Relaxed surfaces of NaLaO4 (Pc)

Miller indices refer to the conventional cell with roughly a = 6.8 Å, b = 6.8 Å, c = 7.5 Å, beta = 117.3°. A slab's termination, or an adsorbate's site, needn't be the most stable one. Unless it was free, the lattice is the bulk crystal's, which may come from another functional.

A (001) slab (8 La, 8 Na and 32 O atoms), relaxed in r2SCAN with the first 24 atoms held:
48
Lattice="6.8478 0 0 0 6.8494 0 0 0 27.2681" pbc="T T F"
O 4.581 1.42 11.223
O 0.539 5.472 11.165
O 1.164 2.033 11.411
O 3.986 4.863 11.39
La 2.567 0.02 11.982
La 5.996 3.44 11.978
Na 5.996 0 12.406
Na 2.568 3.452 12.469
O 0.947 5.065 12.531
O 4.188 1.819 12.602
O 0.734 1.591 12.758
O 4.388 5.262 12.757
O 6.309 3.744 14.51
O 2.267 6.541 14.568
O 2.862 3.135 14.735
O 5.684 0.305 14.755
La 0.851 1.712 15.322
La 4.281 5.141 15.327
Na 4.28 1.724 15.814
Na 0.852 5.121 15.751
O 2.66 0.091 15.947
O 5.901 3.337 15.876
O 2.46 3.534 16.102
O 6.114 6.713 16.103
O 6.224 0.268 7.859
O 2.326 3.213 7.955
O 5.744 3.694 8.075
O 2.812 6.632 8.073
La 4.276 1.737 8.654
La 0.852 5.164 8.652
Na 0.838 1.718 8.959
Na 4.28 5.166 9.038
O 5.906 6.798 9.282
O 2.648 3.534 9.378
O 2.457 0.137 9.47
O 6.097 3.328 9.47
O 0.55 2.002 17.971
O 4.577 4.819 17.974
O 4.005 1.425 18.069
O 1.153 5.419 18.091
La 2.563 3.417 18.579
La 5.996 6.832 18.577
Na 5.985 3.407 19.157
Na 2.574 6.844 19.193
O 0.927 1.623 19.363
O 4.201 5.196 19.367
O 4.344 1.764 19.479
O 0.771 5.039 19.483

A (010) slab (8 La, 8 Na and 32 O atoms), relaxed in r2SCAN:
48
Lattice="6.8494 0 0 3.3931 6.6897 0 0 0 28.258" pbc="T T F"
O 1.681 0.614 8.127
O 8.597 5.108 8.068
O 5.095 5.863 8.138
O 8.566 6.566 8.061
Na 5.407 3.8 8.171
La 1.74 2.872 8.457
O 6.445 2.252 9.447
Na 6.818 6.5 9.507
O 3.704 3.594 9.653
La 3.349 6.291 9.689
O 6.92 3.546 10.03
O 3.151 2.352 10.269
O 8.231 5.704 11.21
O 1.866 0.122 11.33
O 5.271 0.354 11.655
La 5.131 2.895 11.661
Na 8.576 3.498 11.718
O 4.833 5.471 11.819
O 7.168 2.329 13.01
La 6.808 6.278 13.181
Na 3.413 6.652 13.216
O 3.367 3.494 13.272
O 6.729 3.683 13.43
O 3.727 2.102 13.633
O 8.848 5.447 14.625
O 1.608 0.338 14.828
O 5.095 0.149 14.986
Na 5.141 3.307 15.042
La 1.687 2.933 15.077
O 5.44 5.674 15.248
O 6.561 2.127 16.439
Na 3.454 0.153 16.54
O 3.543 3.699 16.603
La 3.403 6.24 16.597
O 6.987 3.467 16.928
O 3.11 2.359 17.048
O 8.272 5.697 17.988
O 1.798 0.201 18.228
O 5.432 0.249 18.605
La 5.077 2.946 18.569
Na 1.697 3.155 18.751
O 4.717 5.597 18.811
La 6.861 6.217 19.801
Na 0.286 0.455 20.087
O 6.823 2.518 20.12
O 6.802 3.959 20.131
O 3.476 1.763 20.19
O 3.445 3.221 20.197

A (22-1) slab (20 La, 20 Na and 80 O atoms), relaxed in r2SCAN with the first 28 atoms held:
120
Lattice="9.6854 0 0 -0.0446 13.3795 0 0 0 26.2062" pbc="T T F"
O 4.229 0.987 11.106
O 1.771 11.268 11.122
O 4.22 4.525 12.663
O 6.622 7.702 12.682
O 1.793 6.335 12.916
O 9.055 3.218 12.972
O 1.355 1.24 13.095
O 7.079 1.181 13.089
La 1.791 3.772 13.093
La 6.634 3.767 13.1
La 4.201 7.112 13.098
La 9.05 7.117 13.099
O 4.04 9.682 13.1
O 9.219 9.681 13.089
Na 1.78 10.033 13.083
Na 6.606 9.97 13.106
O 4.605 11.049 13.098
O 8.603 11.028 13.092
O 6.474 13.182 13.097
O 1.887 13.253 13.1
Na 4.173 13.314 13.106
Na 9.039 13.378 13.089
O 4.216 3.148 13.228
O 6.625 6.338 13.252
O 9.056 4.586 13.544
O 1.785 7.685 13.527
O 4.223 1.021 15.103
O 1.776 11.223 15.084
O 4.125 4.493 7.402
O 1.769 7.436 7.589
O 9.099 4.603 7.88
O 6.621 6.255 7.912
Na 4.175 13.257 8.01
Na 1.784 9.982 8.075
Na 9.027 13.225 8.054
O 6.661 0.047 8.227
Na 6.6 9.997 8.202
O 1.786 0.004 8.251
O 2.19 1.422 8.337
O 6.241 1.458 8.311
O 9.049 3.19 8.326
La 6.622 3.753 8.321
O 4.338 9.455 8.315
O 8.919 9.498 8.295
O 3.888 10.868 8.259
O 9.353 10.911 8.28
La 1.806 3.726 8.353
La 4.182 6.983 8.378
La 9.075 7.091 8.388
O 1.781 6.3 8.541
O 6.626 7.563 8.61
O 4.222 4.486 8.873
O 9.059 0.972 10.123
O 6.614 11.186 10.186
O 4.19 13.078 10.366
O 1.766 9.921 10.479
La 1.81 0.405 10.623
La 6.64 0.387 10.613
O 7.085 4.423 10.64
La 4.185 10.447 10.611
La 9.036 10.467 10.638
O 1.977 3.055 10.695
O 6.49 3.066 10.669
Na 9.037 3.207 10.677
O 1.31 4.379 10.667
O 8.913 6.433 10.692
O 4.35 6.517 10.715
Na 1.79 6.695 10.735
Na 6.624 6.679 10.703
O 9.475 7.814 10.68
O 3.735 7.868 10.738
Na 4.228 3.234 10.786
O 6.619 9.815 10.774
O 9.023 13.033 10.796
Na 9.067 3.266 15.408
O 6.6 9.884 15.359
O 9.037 13.067 15.389
La 1.808 0.417 15.536
O 1.642 3.058 15.517
O 6.833 3.059 15.478
Na 4.227 3.255 15.546
O 2.233 4.416 15.527
O 6.185 4.39 15.509
O 4.02 6.458 15.537
O 9.172 6.516 15.514
Na 1.743 6.693 15.549
Na 6.64 6.697 15.455
O 4.63 7.819 15.521
O 8.596 7.884 15.48
La 6.649 0.436 15.569
La 4.212 10.476 15.574
La 9.002 10.477 15.577
O 4.181 13.097 15.821
O 1.776 9.97 15.905
O 6.602 11.261 15.901
O 9.078 1.022 16.034
O 9.086 4.545 17.377
O 6.609 6.467 17.618
O 1.755 7.723 17.644
O 2.134 1.304 17.842
O 6.308 1.4 17.817
La 1.802 3.77 17.84
La 4.143 7.181 17.817
La 8.995 7.176 17.815
O 4.238 3.376 17.882
La 6.671 3.922 17.869
O 4.449 9.513 17.946
O 8.684 9.577 17.911
O 1.651 13.268 17.905
O 4.125 10.956 17.961
O 9.131 10.988 17.957
O 6.706 13.367 17.952
Na 9.059 0 18.12
Na 4.263 0.244 18.129
Na 1.797 10.872 18.105
O 1.691 6.326 18.157
Na 6.578 10.901 18.163
O 4.156 4.785 18.31
O 9.119 3.631 18.553
O 7.041 6.177 18.993

A (11-1) slab (12 La, 12 Na and 48 O atoms), relaxed in r2SCAN with the first 24 atoms held:
72
Lattice="7.501 0 0 -3.0984 9.1764 0 0 0 28.5886" pbc="T T F"
O 0.997 2.104 12.378
Na -0.001 4.474 12.438
O -0.696 6.913 12.405
Na -1.48 9.062 12.432
O -0.413 2.219 12.84
O -1.73 5.956 12.866
O 4.604 3.467 13.424
O 1.788 7.635 13.579
O 3.198 8.107 13.641
La 4.93 1.022 13.731
La 3.375 5.607 13.726
O 3.569 3.119 14.428
O 1.034 4.819 14.433
O -1.804 8.958 14.679
O 2.693 0.256 14.75
La 1.174 2.303 14.872
La -0.369 6.886 14.87
O 0.031 4.472 15.468
O 6.334 1.691 15.736
O 4.894 5.961 15.746
Na 5.299 3.712 15.851
Na 3.819 8.306 15.851
O 5.331 0.702 16.198
O 3.495 6.086 16.21
O 6.633 1.891 7.887
Na 5.212 3.79 7.877
O 5.294 6.154 7.88
Na 3.855 8.254 7.895
O 5.66 0.923 8.435
O 3.924 5.998 8.419
O 0.997 7.348 8.482
O 1.918 2.547 8.93
O 3.315 3.017 9.08
La 3.465 0.505 9.216
La 1.925 5.123 9.255
O -2.061 8.877 9.614
O 0.621 7.249 9.921
O 5.786 3.887 10.132
O -0.322 4.368 10.102
La -0.304 1.818 10.194
La -1.845 6.375 10.256
O 4.495 8.555 10.718
O 4.88 0.862 11.183
O 3.239 5.77 11.199
Na 3.899 3.199 11.304
Na 2.329 7.836 11.385
O 3.466 0.961 11.616
O 2.25 4.744 11.623
Na 3.149 0.428 16.926
O 2.446 2.845 16.925
O 1.042 7.233 16.89
Na 1.634 4.997 16.971
O -0.373 7.366 17.346
O 1.407 1.875 17.364
O 4.596 8.568 18.11
O 4.876 3.568 18.204
O -1.219 4.05 18.262
La 6.471 1.559 18.389
La 4.922 6.114 18.406
O 4.074 0.741 18.91
O 3.497 8.206 19.043
O 1.293 4.879 19.22
La 2.644 2.76 19.321
La 1.124 7.422 19.314
O 2.685 5.32 19.489
O 3.366 0.477 20.182
O 0.608 1.991 20.203
O -0.942 6.759 20.182
Na -2.111 8.813 20.494
Na -0.573 4.289 20.579
O 6.715 1.989 20.693
O 5.39 6.033 20.713
